Computed properties of Zn2Ga2Sn2Sb5P (C2)

Zn2Ga2Sn2Sb5P was modelled from ZnGaSnSb3 (Imm2; itself a constructed crystal) by replacing 16.7% of the Sb by Bi in an ordered pattern, then replacing Bi by P.

Structure relaxed by r2SCAN in a DFT program. Relaxed separately: PBEsol, the hybrid HSEsol+SOC and the machine-learned potential PET-OMat-S.

Computing times, on virtual CPUs of a shared AMD EPYC server
Method | k-points | One run
r2SCAN | 5×5×5 | 3.1 min on 1 CPU
PBEsol | 5×5×5 | 2.2 min on 1 CPU
HSE06 | 5×5×5 | 1.8 min on 8 CPUs
HSEsol+SOC | 5×5×5 | 9.8 min on 16 CPUs
PET-OMat-S | n/a | under 1 s on 1 CPU
One run is the wall time to compute the 12-atom cell from scratch, at fixed geometry with those k-points, plus any analysis of its bands, orbitals and charges, which differs between methods.

The formation energy's elemental references include orthorhombic P. HSEsol is HSE06's screened hybrid on PBEsol in place of PBE. The density of states is a broadened average over interpolated bands, and can be 20% or more from the value at the Fermi level itself.

Property | r2SCAN | PBEsol | HSEsol+SOC | PET-OMat-S
Formation energy (eV/atom) | −0.120 | −0.032 | n/a | −0.061
Volume per atom (Å³) | 29.11 | 28.69 | 28.29 | 30.27
Bulk modulus (GPa) | n/a | n/a | n/a | 44
Density of states within 0.4 eV of E_F (states/eV per atom) | 0.08 | 0.13 | n/a | n/a
Highest phonon at Γ (cm⁻¹) | 299 | 297 | n/a | 276

It has no band gap in r2SCAN.

At 0 K, r2SCAN finds no imaginary vibration at the zone centre.

The crystal is monoclinic (C2). Its primitive cell in extended XYZ format, in Å:
12
Lattice="4.3597 4.3757 0 4.3587 -4.3747 0 -2.1799 -2.1879 -9.1562" pbc="T T T"
Zn 0.045 -0.033 -0.008
Zn 4.314 0.034 -0.008
Ga 2.186 -2.367 -2.915
Ga 6.532 -2.007 -2.915
Sn 4.256 -4.361 -5.937
Sn 4.462 -0.013 -5.937
P 6.539 0.001 -4.353
Sb 2.18 0 -4.25
Sb 4.359 -2.187 -7.726
Sb 0 -2.188 -7.66
Sb 4.359 -2.187 -1.41
Sb 4.359 2.188 -1.461